Relaxed structures: P63/mmc C(0001) on Fm-3m TaN(100)

9 cells of C(0001) on 5 of TaN(100), with [1-100] along [001]; the film is strained by +3.2% and −0.7% in the plane and +0.3% along its normal. The learned potential PET-MAD placed the film on the substrate, for up to three pairs of terminations. DFT then relaxed up to 6 Å on each side of the interface, with the rest of the substrate held and the rest of the film rigid, and the same atoms of each slab alone.

The slab of Fm-3m TaN(100) alone (30 N and 30 Ta atoms), relaxed in r2SCAN+rVV10:
60
Lattice="3.1032 3.1032 0 -9.3095 6.2063 0 0 0 25.6" pbc="T T F"
N -3.381 3.003 7.038
N -0.277 3.003 7.038
N 2.826 3.003 7.038
N -6.484 6.106 7.038
N -3.381 6.106 7.038
Ta -1.831 1.448 7.399
Ta 1.273 1.448 7.399
Ta -4.934 4.551 7.399
Ta -1.831 4.551 7.399
Ta -4.934 7.654 7.399
Ta -3.341 3.025 9.324
Ta -0.238 3.025 9.324
Ta 2.865 3.025 9.324
Ta -6.444 6.128 9.324
Ta -3.341 6.128 9.324
N -1.789 1.476 9.576
N 1.314 1.476 9.576
N -4.892 4.58 9.576
N -1.789 4.58 9.576
N -4.892 7.683 9.576
N -3.404 3.011 11.579
N -0.301 3.011 11.579
N 2.802 3.011 11.579
N -6.507 6.114 11.579
N -3.404 6.114 11.579
Ta -1.844 1.462 11.79
Ta 1.259 1.462 11.79
Ta -4.947 4.565 11.79
Ta -1.844 4.565 11.79
Ta -4.947 7.668 11.79
Ta 0.019 0.094 13.752
Ta -3.085 3.203 13.752
Ta 0.021 3.192 13.753
Ta -6.188 6.304 13.754
Ta -3.084 6.295 13.754
N -1.545 1.639 14.042
N 1.564 1.641 14.049
N -4.65 4.742 14.043
N -1.537 4.743 14.046
N -4.644 7.846 14.043
N -0.058 0.045 16.028
N -3.155 3.148 16.027
N -0.066 3.139 16.027
N -6.263 6.248 16.03
N -3.17 6.241 16.027
Ta -1.622 1.592 16.246
Ta 1.49 1.604 16.25
Ta -4.722 4.692 16.245
Ta -1.607 4.708 16.247
Ta -4.717 7.807 16.244
Ta 0.033 0.137 18.169
Ta -3.08 3.245 18.168
Ta 0.032 3.24 18.17
Ta -6.176 6.351 18.169
Ta -3.075 6.354 18.168
N -1.534 1.683 18.561
N 1.572 1.686 18.574
N -4.635 4.792 18.565
N -1.535 4.788 18.567
N -4.634 7.892 18.569

The strained slab of P63/mmc C(0001) alone (72 C atoms), relaxed in r2SCAN+rVV10:
72
Lattice="3.1032 3.1032 0 -9.3095 6.2063 0 0 0 24" pbc="T T F"
C 0.025 1.706 6.944
C -1.359 2.045 6.944
C 1.055 2.735 6.941
C -1.7 3.429 6.943
C -3.084 3.767 6.944
C 0.714 4.12 6.942
C -5.839 4.462 6.944
C -0.67 4.458 6.943
C -3.424 5.151 6.944
C -4.809 5.491 6.942
C -1.011 5.843 6.942
C -7.561 6.187 6.943
C -2.395 6.18 6.942
C -8.945 6.527 6.943
C -5.148 6.876 6.943
C -6.532 7.216 6.943
C -4.12 7.906 6.943
C -6.871 8.601 6.942
C -0.99 0.704 10.345
C -1.33 2.088 10.344
C -2.713 2.43 10.345
C 1.08 2.781 10.344
C -0.304 3.12 10.345
C -3.054 3.814 10.344
C -4.438 4.154 10.345
C -0.64 4.505 10.343
C -7.193 4.849 10.344
C -2.024 4.845 10.345
C -4.781 5.537 10.344
C -6.163 5.88 10.344
C -2.366 6.229 10.344
C -8.916 6.572 10.345
C -3.752 6.566 10.345
C -6.505 7.264 10.344
C -7.889 7.603 10.344
C -5.474 8.292 10.344
C 0.079 1.74 13.743
C -1.303 2.081 13.743
C -4.058 2.774 13.743
C 1.111 2.771 13.743
C -1.645 3.464 13.743
C -3.027 3.805 13.743
C 0.769 4.153 13.743
C -5.782 4.498 13.743
C -0.614 4.495 13.743
C -7.165 4.84 13.743
C -3.369 5.188 13.743
C -4.751 5.529 13.743
C -7.506 6.222 13.743
C -2.337 6.219 13.743
C -8.889 6.564 13.743
C -5.093 6.912 13.743
C -6.475 7.253 13.743
C -6.816 8.636 13.743
C -1.354 2.02 17.265
C -2.737 2.362 17.264
C 1.06 2.71 17.265
C -0.323 3.051 17.264
C -3.078 3.744 17.265
C 2.091 3.741 17.264
C -4.461 4.085 17.264
C -0.665 4.434 17.265
C -2.047 4.775 17.264
C -4.802 5.468 17.265
C -6.185 5.809 17.264
C -2.389 6.157 17.265
C -8.94 6.502 17.265
C -3.771 6.499 17.264
C -6.526 7.192 17.265
C -7.909 7.533 17.264
C -4.112 7.882 17.265
C -5.495 8.223 17.264
